Relaxed structures: P6/mmm Li3N(10-10) on P42/mbc PdSe(100)

6 cells of Li3N(10-10) on 1 of PdSe(100), with [1-210] along [001]; the film is strained by +0.8% and −2.7% in the plane and +0.9% along its normal. The learned potential PET-MAD placed the film on the substrate, for up to three pairs of terminations. DFT then relaxed up to 6 Å on each side of the interface, with the rest of the substrate held and the rest of the film rigid, and the same atoms of each slab alone.

The interface (144 Li, 48 N, 48 Pd and 48 Se atoms), relaxed in r2SCAN+rVV10:
288
Lattice="7.0256 0 0 0 11.6486 0 0 0 60.48" pbc="T T F"
Se 1.671 4.368 6.761
Se 5.366 4.371 6.762
Pd 0.004 2.457 6.942
Se 1.613 9.214 7.025
Se 5.416 9.216 7.025
Pd 1.483 6.805 7.357
Pd 5.555 6.807 7.358
Pd 3.52 2.9 7.457
Pd 3.514 10.689 7.49
Se 1.907 1.091 7.811
Se 5.128 1.085 7.809
Pd 0.005 4.519 8.66
Pd 0.001 9.864 8.793
Se 1.946 7.097 9.676
Se 5.078 7.098 9.676
Pd 3.512 9.012 9.922
Pd 3.514 5.29 10.2
Pd 1.729 1.302 10.254
Pd 5.3 1.301 10.253
Se 1.612 3.756 10.357
Se 5.418 3.758 10.354
Se 1.7 10.524 10.444
Se 5.325 10.523 10.444
Pd -0.001 7.308 11.122
Pd 0 4.311 12.115
Se 1.756 1.124 12.714
Se 5.269 1.124 12.714
Se 1.581 7.888 12.87
Se 5.444 7.888 12.87
Pd 1.756 10.335 12.904
Pd 5.269 10.335 12.904
Pd 3.513 6.35 13.103
Pd 3.513 2.697 13.25
Se 1.932 4.544 13.653
Se 5.094 4.544 13.653
Pd 0 1.66 14.287
Pd 0 7.484 14.717
Se 1.932 10.368 15.351
Se 5.094 10.368 15.351
Pd 3.513 8.522 15.754
Pd 3.513 0.525 15.901
Se 1.581 2.063 16.133
Se 5.444 2.063 16.133
Pd 1.756 4.51 16.1
Pd 5.269 4.51 16.1
Se 1.756 6.948 16.29
Se 5.269 6.948 16.29
Pd 0 10.135 16.889
Pd 0 1.513 17.939
Se 1.756 4.7 18.538
Se 5.269 4.7 18.538
Pd 1.756 7.138 18.728
Pd 5.269 7.138 18.728
Se 1.581 9.585 18.695
Se 5.444 9.585 18.695
Pd 3.513 11.123 18.927
Pd 3.513 3.127 19.074
Se 1.932 1.281 19.477
Se 5.094 1.281 19.477
Pd 0 4.165 20.112
Pd 0 9.989 20.541
Se 1.932 7.105 21.175
Se 5.094 7.105 21.175
Pd 3.513 8.951 21.579
Pd 3.513 5.299 21.725
Pd 1.756 1.314 21.924
Pd 5.269 1.314 21.924
Se 1.581 3.761 21.958
Se 5.444 3.761 21.958
Se 1.756 10.525 22.114
Se 5.269 10.525 22.114
Pd 0 7.338 22.713
Pd 7.017 4.286 23.811
Se 5.256 1.115 24.346
Se 1.706 1.127 24.366
Se 1.628 7.868 24.459
Se 5.433 7.861 24.478
Pd 1.724 10.324 24.541
Pd 5.301 10.312 24.52
Pd 3.523 6.31 24.772
Pd 3.492 2.667 24.937
Se 1.931 4.511 25.342
Se 5.085 4.524 25.4
Pd 6.969 1.729 25.949
Pd 0.032 7.383 26.228
Se 5.064 10.417 26.941
Se 1.84 10.37 26.994
Pd 3.438 0.607 27.195
Pd 3.465 8.524 27.191
Se 1.534 2.04 27.792
Se 5.307 2.11 27.754
Pd 1.799 4.448 27.804
Pd 5.062 4.554 27.911
Se 1.758 6.874 27.894
Se 5.32 7.033 27.87
Li 0.844 8.87 28.997
Pd 5.434 9.327 29.089
Li 6.931 4.933 29.442
Li 6.791 0.649 29.477
Li 3.315 5.107 29.596
Li 3.281 0.689 29.678
Li 3.165 8.633 29.742
Li 5.088 2.723 30.24
Li 1.516 2.716 30.299
N 5.097 4.713 30.423
N 1.582 4.691 30.51
Li 1.484 6.749 30.506
Li 5.168 6.734 30.459
N 1.568 8.695 30.845
Li 1.537 10.61 30.83
N 1.527 0.846 30.88
N 4.99 0.856 30.896
N 4.897 8.657 30.919
Li 4.867 10.646 31.12
Li 6.774 8.723 31.391
Li 6.812 4.46 31.54
Li 3.323 4.359 31.566
Li 6.783 0.935 31.701
Li 3.245 1.017 31.796
Li 3.215 8.581 31.884
Li 1.558 4.934 32.733
Li 5.051 4.974 32.756
Li 1.393 8.705 32.825
Li 1.487 0.951 32.864
Li 5.048 1.027 32.875
Li 5.112 8.592 32.865
Li 6.805 2.889 33.838
N 3.294 4.809 33.793
N 6.804 4.829 33.774
Li 3.262 6.745 33.85
Li 6.822 6.765 33.818
Li 3.271 10.638 33.833
Li 6.769 10.648 33.842
N 3.274 0.952 33.904
N 6.783 0.953 33.904
Li 3.268 2.881 33.885
N 3.277 8.678 33.896
N 6.777 8.7 33.92
Li 1.52 0.928 34.89
Li 5.033 0.928 34.89
Li 1.52 4.811 34.89
Li 5.033 4.811 34.89
Li 1.52 8.693 34.89
Li 5.033 8.693 34.89
Li 3.277 0.928 35.974
Li 6.79 0.928 35.974
Li 3.277 4.811 35.974
Li 6.79 4.811 35.974
Li 3.277 8.693 35.974
Li 6.79 8.693 35.974
N 1.52 0.928 37.011
N 5.033 0.928 37.011
Li 1.521 2.869 37.01
Li 5.033 2.869 37.01
N 1.52 4.811 37.011
N 5.033 4.811 37.011
Li 1.521 6.752 37.01
Li 5.033 6.752 37.01
N 1.52 8.693 37.011
N 5.033 8.693 37.011
Li 1.521 10.635 37.01
Li 5.033 10.635 37.01
Li 3.277 0.928 38.047
Li 6.79 0.928 38.047
Li 3.277 4.811 38.047
Li 6.79 4.811 38.047
Li 3.277 8.693 38.047
Li 6.79 8.693 38.047
Li 1.52 0.928 39.13
Li 5.033 0.928 39.13
Li 1.52 4.811 39.13
Li 5.033 4.811 39.13
Li 1.52 8.693 39.13
Li 5.033 8.693 39.13
N 3.277 0.928 40.167
N 6.789 0.928 40.167
Li 3.277 2.869 40.167
Li 6.79 2.869 40.167
N 3.277 4.811 40.167
N 6.789 4.811 40.167
Li 3.277 6.752 40.167
Li 6.79 6.752 40.167
N 3.277 8.693 40.167
N 6.789 8.693 40.167
Li 3.277 10.635 40.167
Li 6.79 10.635 40.167
Li 1.52 0.928 41.204
Li 5.033 0.928 41.204
Li 1.52 4.811 41.204
Li 5.033 4.811 41.204
Li 1.52 8.693 41.204
Li 5.033 8.693 41.204
Li 3.277 0.928 42.287
Li 6.79 0.928 42.287
Li 3.277 4.811 42.287
Li 6.79 4.811 42.287
Li 3.277 8.693 42.287
Li 6.79 8.693 42.287
N 1.52 0.928 43.324
N 5.033 0.928 43.324
Li 1.521 2.869 43.324
Li 5.033 2.869 43.324
N 1.52 4.811 43.324
N 5.033 4.811 43.324
Li 1.521 6.752 43.324
Li 5.033 6.752 43.324
N 1.52 8.693 43.324
N 5.033 8.693 43.324
Li 1.521 10.635 43.324
Li 5.033 10.635 43.324
Li 3.277 0.928 44.36
Li 6.79 0.928 44.36
Li 3.277 4.811 44.36
Li 6.79 4.811 44.36
Li 3.277 8.693 44.36
Li 6.79 8.693 44.36
Li 1.52 0.928 45.444
Li 5.033 0.928 45.444
Li 1.52 4.811 45.444
Li 5.033 4.811 45.444
Li 1.52 8.693 45.444
Li 5.033 8.693 45.444
N 3.277 0.928 46.481
N 6.789 0.928 46.481
Li 3.277 2.869 46.48
Li 6.79 2.869 46.48
N 3.277 4.811 46.481
N 6.789 4.811 46.481
Li 3.277 6.752 46.48
Li 6.79 6.752 46.48
N 3.277 8.693 46.481
N 6.789 8.693 46.481
Li 3.277 10.635 46.48
Li 6.79 10.635 46.48
Li 1.52 0.928 47.517
Li 5.033 0.928 47.517
Li 1.52 4.811 47.517
Li 5.033 4.811 47.517
Li 1.52 8.693 47.517
Li 5.033 8.693 47.517
Li 3.277 0.928 48.6
Li 6.79 0.928 48.6
Li 3.277 4.811 48.6
Li 6.79 4.811 48.6
Li 3.277 8.693 48.6
Li 6.79 8.693 48.6
N 1.52 0.929 49.618
N 5.033 0.929 49.618
Li 1.522 2.871 49.617
Li 5.035 2.871 49.617
N 1.52 4.812 49.618
N 5.033 4.812 49.618
Li 1.522 6.754 49.617
Li 5.035 6.754 49.617
N 1.52 8.695 49.618
N 5.033 8.695 49.618
Li 1.522 10.637 49.617
Li 5.035 10.637 49.617
Li 3.275 0.929 50.651
Li 6.787 0.929 50.651
Li 3.275 4.812 50.651
Li 6.787 4.812 50.651
Li 3.275 8.695 50.651
Li 6.787 8.695 50.651
Li 1.521 0.926 51.715
Li 5.034 0.926 51.715
Li 1.521 4.809 51.715
Li 5.034 4.809 51.715
Li 1.521 8.692 51.715
Li 5.034 8.692 51.715
N 3.277 0.927 52.736
N 6.79 0.927 52.736
N 3.277 4.81 52.736
N 6.79 4.81 52.736
N 3.277 8.693 52.736
N 6.79 8.693 52.736
Li 3.283 2.869 52.774
Li 6.795 2.869 52.774
Li 3.283 6.752 52.774
Li 6.795 6.752 52.774
Li 3.283 10.635 52.774
Li 6.795 10.635 52.774
Li 1.525 0.925 53.798
Li 5.037 0.925 53.798
Li 1.525 4.808 53.798
Li 5.037 4.808 53.798
Li 1.525 8.691 53.798
Li 5.037 8.691 53.798

The strained slab of P6/mmm Li3N(10-10) alone (144 Li and 48 N atoms), relaxed in r2SCAN+rVV10:
192
Lattice="7.0256 0 0 0 11.6486 0 0 0 38.4" pbc="T T F"
Li 3.276 0.869 7.15
Li 6.789 0.869 7.15
Li 3.275 4.754 7.152
Li 6.788 4.754 7.151
Li 3.275 8.633 7.15
Li 6.789 8.634 7.151
N 1.517 0.864 8.209
N 5.03 0.864 8.21
Li 1.519 2.808 8.17
Li 5.031 2.807 8.167
N 1.517 4.748 8.211
N 5.029 4.746 8.211
Li 1.52 6.691 8.171
Li 5.031 6.689 8.171
N 1.519 8.631 8.211
N 5.031 8.629 8.21
Li 1.518 10.574 8.169
Li 5.032 10.573 8.17
Li 3.27 0.833 9.236
Li 6.783 0.837 9.236
Li 3.269 4.713 9.237
Li 6.783 4.714 9.236
Li 3.268 8.604 9.236
Li 6.781 8.601 9.237
Li 1.513 0.961 10.292
Li 5.025 0.967 10.291
Li 5.025 4.848 10.291
Li 1.512 4.855 10.292
Li 1.512 8.732 10.292
Li 5.024 8.729 10.29
N 3.268 0.932 11.325
N 6.782 0.933 11.325
Li 3.267 2.871 11.331
Li 6.783 2.872 11.332
N 3.268 4.816 11.326
N 6.781 4.816 11.326
Li 3.269 6.755 11.33
Li 6.78 6.755 11.331
N 3.268 8.699 11.326
N 6.781 8.698 11.325
Li 3.27 10.637 11.332
Li 6.78 10.637 11.331
Li 1.509 0.924 12.342
Li 5.021 0.924 12.342
Li 1.509 4.807 12.342
Li 5.021 4.807 12.342
Li 1.509 8.69 12.342
Li 5.021 8.69 12.342
Li 3.265 0.924 13.426
Li 6.778 0.924 13.426
Li 3.265 4.807 13.426
Li 6.778 4.807 13.426
Li 3.265 8.69 13.426
Li 6.778 8.69 13.426
N 1.508 0.924 14.463
N 5.021 0.924 14.463
Li 1.509 2.865 14.462
Li 5.022 2.865 14.462
N 1.508 4.807 14.463
N 5.021 4.807 14.463
Li 1.509 6.748 14.462
Li 5.022 6.748 14.462
N 1.508 8.69 14.463
N 5.021 8.69 14.463
Li 1.509 10.631 14.462
Li 5.022 10.631 14.462
Li 3.265 0.924 15.499
Li 6.778 0.924 15.499
Li 3.265 4.807 15.499
Li 6.778 4.807 15.499
Li 3.265 8.69 15.499
Li 6.778 8.69 15.499
Li 1.509 0.924 16.582
Li 5.021 0.924 16.582
Li 1.509 4.807 16.582
Li 5.021 4.807 16.582
Li 1.509 8.69 16.582
Li 5.021 8.69 16.582
N 3.265 0.924 17.619
N 6.778 0.924 17.619
Li 3.265 2.865 17.619
Li 6.778 2.865 17.619
N 3.265 4.807 17.619
N 6.778 4.807 17.619
Li 3.265 6.748 17.619
Li 6.778 6.748 17.619
N 3.265 8.69 17.619
N 6.778 8.69 17.619
Li 3.265 10.631 17.619
Li 6.778 10.631 17.619
Li 1.509 0.924 18.656
Li 5.021 0.924 18.656
Li 1.509 4.807 18.656
Li 5.021 4.807 18.656
Li 1.509 8.69 18.656
Li 5.021 8.69 18.656
Li 3.265 0.924 19.739
Li 6.778 0.924 19.739
Li 3.265 4.807 19.739
Li 6.778 4.807 19.739
Li 3.265 8.69 19.739
Li 6.778 8.69 19.739
N 1.508 0.924 20.776
N 5.021 0.924 20.776
Li 1.509 2.865 20.776
Li 5.022 2.865 20.776
N 1.508 4.807 20.776
N 5.021 4.807 20.776
Li 1.509 6.748 20.776
Li 5.022 6.748 20.776
N 1.508 8.69 20.776
N 5.021 8.69 20.776
Li 1.509 10.631 20.776
Li 5.022 10.631 20.776
Li 3.265 0.924 21.813
Li 6.778 0.924 21.813
Li 3.265 4.807 21.813
Li 6.778 4.807 21.813
Li 3.265 8.69 21.813
Li 6.778 8.69 21.813
Li 1.509 0.924 22.896
Li 5.021 0.924 22.896
Li 1.509 4.807 22.896
Li 5.021 4.807 22.896
Li 1.509 8.69 22.896
Li 5.021 8.69 22.896
N 3.265 0.924 23.933
N 6.778 0.924 23.933
Li 3.265 2.865 23.932
Li 6.778 2.865 23.932
N 3.265 4.807 23.933
N 6.778 4.807 23.933
Li 3.265 6.748 23.932
Li 6.778 6.748 23.932
N 3.265 8.69 23.933
N 6.778 8.69 23.933
Li 3.265 10.631 23.932
Li 6.778 10.631 23.932
Li 1.509 0.924 24.969
Li 5.021 0.924 24.969
Li 1.509 4.807 24.969
Li 5.021 4.807 24.969
Li 1.509 8.69 24.969
Li 5.021 8.69 24.969
Li 3.265 0.924 26.053
Li 6.778 0.924 26.053
Li 3.265 4.807 26.053
Li 6.778 4.807 26.053
Li 3.265 8.69 26.053
Li 6.778 8.69 26.053
N 1.508 0.925 27.07
N 5.021 0.925 27.07
Li 1.51 2.867 27.069
Li 5.023 2.867 27.069
N 1.508 4.808 27.07
N 5.021 4.808 27.07
Li 1.51 6.75 27.069
Li 5.023 6.75 27.069
N 1.508 8.691 27.07
N 5.021 8.691 27.07
Li 1.51 10.633 27.069
Li 5.023 10.633 27.069
Li 3.263 0.925 28.103
Li 6.776 0.925 28.103
Li 3.263 4.808 28.103
Li 6.776 4.808 28.103
Li 3.263 8.691 28.103
Li 6.776 8.691 28.103
Li 1.509 0.922 29.167
Li 5.022 0.922 29.167
Li 1.509 4.805 29.167
Li 5.022 4.805 29.167
Li 1.509 8.688 29.167
Li 5.022 8.688 29.167
N 3.266 0.923 30.188
N 6.778 0.923 30.188
Li 3.271 2.865 30.226
Li 6.784 2.865 30.226
N 3.266 4.806 30.188
N 6.778 4.806 30.188
Li 3.271 6.748 30.226
Li 6.784 6.748 30.226
N 3.266 8.689 30.188
N 6.778 8.689 30.188
Li 3.271 10.631 30.226
Li 6.784 10.631 30.226
Li 1.513 0.921 31.25
Li 5.026 0.921 31.25
Li 1.513 4.804 31.25
Li 5.026 4.804 31.25
Li 1.513 8.687 31.25
Li 5.026 8.687 31.25

The interface (144 Li, 48 N, 48 Pd and 48 Se atoms), relaxed in r2SCAN+rVV10:
288
Lattice="7.0256 0 0 0 11.6486 0 0 0 60.48" pbc="T T F"
Se 1.78 7.218 6.559
Se 5.25 7.223 6.556
Pd 0.002 9.276 6.805
Pd 3.514 8.939 7.094
Se 1.684 3.9 7.353
Se 5.345 3.899 7.352
Pd 3.518 5.539 7.412
Pd 2.09 1.53 7.497
Pd 4.935 1.529 7.498
Se 1.841 10.659 7.493
Se 5.189 10.658 7.492
Pd 0.001 7.146 8.324
Pd 0 4.352 9.113
Se 1.779 1.137 9.858
Se 5.246 1.135 9.86
Se 1.63 7.893 10.002
Se 5.395 7.891 10.002
Pd 1.884 10.357 9.959
Pd 5.144 10.355 9.959
Pd 3.512 6.336 10.224
Pd 3.512 2.723 10.335
Se 1.898 4.541 10.725
Se 5.126 4.541 10.727
Pd 0 1.66 11.368
Pd 0 7.484 11.798
Se 1.932 10.368 12.432
Se 5.094 10.368 12.432
Pd 3.513 8.522 12.835
Pd 3.513 0.525 12.982
Se 1.581 2.063 13.214
Se 5.444 2.063 13.214
Pd 1.756 4.51 13.181
Pd 5.269 4.51 13.181
Se 1.756 6.948 13.371
Se 5.269 6.948 13.371
Pd 0 10.135 13.97
Pd 0 1.513 15.02
Se 1.756 4.7 15.619
Se 5.269 4.7 15.619
Pd 1.756 7.138 15.809
Pd 5.269 7.138 15.809
Se 1.581 9.585 15.776
Se 5.444 9.585 15.776
Pd 3.513 11.123 16.008
Pd 3.513 3.127 16.155
Se 1.932 1.281 16.558
Se 5.094 1.281 16.558
Pd 0 4.165 17.192
Pd 0 9.989 17.622
Se 1.932 7.105 18.256
Se 5.094 7.105 18.256
Pd 3.513 8.951 18.66
Pd 3.513 5.299 18.806
Pd 1.756 1.314 19.005
Pd 5.269 1.314 19.005
Se 1.581 3.761 19.039
Se 5.444 3.761 19.039
Se 1.756 10.525 19.195
Se 5.269 10.525 19.195
Pd 0 7.338 19.794
Pd 0 4.311 20.845
Se 1.756 1.124 21.443
Se 5.269 1.124 21.443
Se 1.581 7.888 21.6
Se 5.444 7.888 21.6
Pd 1.756 10.335 21.633
Pd 5.269 10.335 21.633
Pd 3.513 6.35 21.833
Pd 3.513 2.697 21.979
Se 1.932 4.544 22.383
Se 5.094 4.544 22.383
Pd 0 1.66 23.017
Pd 0.005 7.513 23.45
Se 1.875 10.367 24.132
Se 5.107 10.365 24.113
Pd 3.491 8.542 24.501
Pd 3.496 0.518 24.599
Se 1.605 2.095 24.8
Se 5.393 2.08 24.785
Pd 1.788 4.549 24.835
Pd 5.217 4.527 24.809
Se 5.245 6.944 24.908
Se 1.745 6.969 25.03
Pd 6.995 10.098 25.773
Pd 7.002 1.536 26.509
Se 1.711 4.797 27.316
Se 5.241 4.803 27.282
Pd 4.817 7.209 27.287
Pd 3.502 3.122 27.503
Pd 2.089 7.214 27.462
Se 5.293 9.575 27.53
Se 1.61 9.599 27.587
Pd 3.469 11.219 27.561
Se 1.828 1.351 28.077
Se 5.136 1.351 28.077
Li 6.926 7.794 28.813
Pd 6.959 4.212 28.941
Li 2.176 3.387 29.524
Li 4.736 3.371 29.773
Li 1.474 11.191 29.777
Li 4.969 11.196 29.82
Li 4.809 7.593 29.884
Li 6.728 1.608 30.457
Li 1.458 7.344 30.616
Li 3.198 1.518 30.847
N 6.588 3.666 30.848
Li 3.305 5.465 30.775
N 6.584 7.564 30.778
Li 3.152 9.341 30.81
Li 6.693 9.481 30.824
Li 6.473 5.664 30.855
N 3.246 3.516 31.044
N 3.291 7.39 30.954
N 6.722 11.373 31.038
N 3.21 11.233 31.067
Li 1.407 3.706 31.675
Li 1.441 11.365 31.93
Li 4.961 11.381 31.949
Li 4.921 3.548 31.99
Li 4.966 7.534 32.061
Li 2.821 7.438 32.844
Li 0.053 7.545 32.775
Li 3.114 3.565 33.011
Li 6.726 3.56 33.004
Li 6.712 11.416 33.037
Li 3.192 11.271 33.053
Li 1.44 1.666 34.005
Li 4.918 1.658 34.046
Li 4.928 5.553 34.005
Li 4.952 9.423 34.019
N 1.402 3.611 34.054
N 4.945 3.595 34.058
Li 1.397 5.551 34.072
N 4.93 7.492 34.082
Li 1.422 9.431 34.079
N 1.431 11.373 34.095
N 4.943 11.37 34.095
N 1.415 7.492 34.199
Li 3.177 3.613 35.081
Li 6.69 3.613 35.081
Li 3.177 7.496 35.081
Li 6.69 7.496 35.081
Li 3.177 11.379 35.081
Li 6.69 11.379 35.081
Li 1.421 3.613 36.164
Li 4.934 3.613 36.164
Li 1.421 7.496 36.164
Li 4.934 7.496 36.164
Li 1.421 11.379 36.164
Li 4.934 11.379 36.164
Li 3.178 1.672 37.201
Li 6.69 1.672 37.201
N 3.177 3.613 37.201
N 6.69 3.613 37.201
Li 3.178 5.555 37.201
Li 6.69 5.555 37.201
N 3.177 7.496 37.201
N 6.69 7.496 37.201
Li 3.178 9.438 37.201
Li 6.69 9.438 37.201
N 3.177 11.379 37.201
N 6.69 11.379 37.201
Li 1.421 3.613 38.238
Li 4.934 3.613 38.238
Li 1.421 7.496 38.238
Li 4.934 7.496 38.238
Li 1.421 11.379 38.238
Li 4.934 11.379 38.238
Li 3.177 3.613 39.321
Li 6.69 3.613 39.321
Li 3.177 7.496 39.321
Li 6.69 7.496 39.321
Li 3.177 11.379 39.321
Li 6.69 11.379 39.321
Li 1.421 1.672 40.358
Li 4.934 1.672 40.358
N 1.421 3.613 40.358
N 4.934 3.613 40.358
Li 1.421 5.555 40.358
Li 4.934 5.555 40.358
N 1.421 7.496 40.358
N 4.934 7.496 40.358
Li 1.421 9.438 40.358
Li 4.934 9.438 40.358
N 1.421 11.379 40.358
N 4.934 11.379 40.358
Li 3.177 3.613 41.395
Li 6.69 3.613 41.395
Li 3.177 7.496 41.395
Li 6.69 7.496 41.395
Li 3.177 11.379 41.395
Li 6.69 11.379 41.395
Li 1.421 3.613 42.478
Li 4.934 3.613 42.478
Li 1.421 7.496 42.478
Li 4.934 7.496 42.478
Li 1.421 11.379 42.478
Li 4.934 11.379 42.478
Li 3.178 1.672 43.514
Li 6.69 1.672 43.514
N 3.177 3.613 43.515
N 6.69 3.613 43.515
Li 3.178 5.555 43.514
Li 6.69 5.555 43.514
N 3.177 7.496 43.515
N 6.69 7.496 43.515
Li 3.178 9.438 43.514
Li 6.69 9.438 43.514
N 3.177 11.379 43.515
N 6.69 11.379 43.515
Li 1.421 3.613 44.551
Li 4.934 3.613 44.551
Li 1.421 7.496 44.551
Li 4.934 7.496 44.551
Li 1.421 11.379 44.551
Li 4.934 11.379 44.551
Li 3.177 3.613 45.635
Li 6.69 3.613 45.635
Li 3.177 7.496 45.635
Li 6.69 7.496 45.635
Li 3.177 11.379 45.635
Li 6.69 11.379 45.635
Li 1.421 1.672 46.671
Li 4.934 1.672 46.671
N 1.421 3.613 46.671
N 4.934 3.613 46.671
Li 1.421 5.555 46.671
Li 4.934 5.555 46.671
N 1.421 7.496 46.671
N 4.934 7.496 46.671
Li 1.421 9.438 46.671
Li 4.934 9.438 46.671
N 1.421 11.379 46.671
N 4.934 11.379 46.671
Li 3.177 3.613 47.708
Li 6.69 3.613 47.708
Li 3.177 7.496 47.708
Li 6.69 7.496 47.708
Li 3.177 11.379 47.708
Li 6.69 11.379 47.708
Li 1.421 3.613 48.791
Li 4.934 3.613 48.791
Li 1.421 7.496 48.791
Li 4.934 7.496 48.791
Li 1.421 11.379 48.791
Li 4.934 11.379 48.791
Li 3.179 1.674 49.808
Li 6.692 1.674 49.808
N 3.177 3.615 49.809
N 6.69 3.615 49.809
Li 3.179 5.557 49.808
Li 6.692 5.557 49.808
N 3.177 7.498 49.809
N 6.69 7.498 49.809
Li 3.179 9.439 49.808
Li 6.692 9.439 49.808
N 3.177 11.381 49.809
N 6.69 11.381 49.809
Li 1.419 3.615 50.842
Li 4.932 3.615 50.842
Li 1.419 7.498 50.842
Li 4.932 7.498 50.842
Li 1.419 11.38 50.842
Li 4.932 11.38 50.842
Li 3.178 3.612 51.906
Li 6.69 3.612 51.906
Li 3.178 7.495 51.906
Li 6.69 7.495 51.906
Li 3.178 11.378 51.906
Li 6.69 11.378 51.906
N 1.422 3.613 52.926
N 4.934 3.613 52.926
N 1.422 7.495 52.926
N 4.934 7.495 52.926
N 1.422 11.378 52.926
N 4.934 11.378 52.926
Li 1.427 1.672 52.965
Li 4.939 1.672 52.965
Li 1.427 5.555 52.965
Li 4.939 5.555 52.965
Li 1.427 9.438 52.965
Li 4.939 9.438 52.965
Li 3.182 3.611 53.989
Li 6.694 3.611 53.989
Li 3.182 7.494 53.989
Li 6.694 7.494 53.989
Li 3.182 11.377 53.989
Li 6.694 11.377 53.989
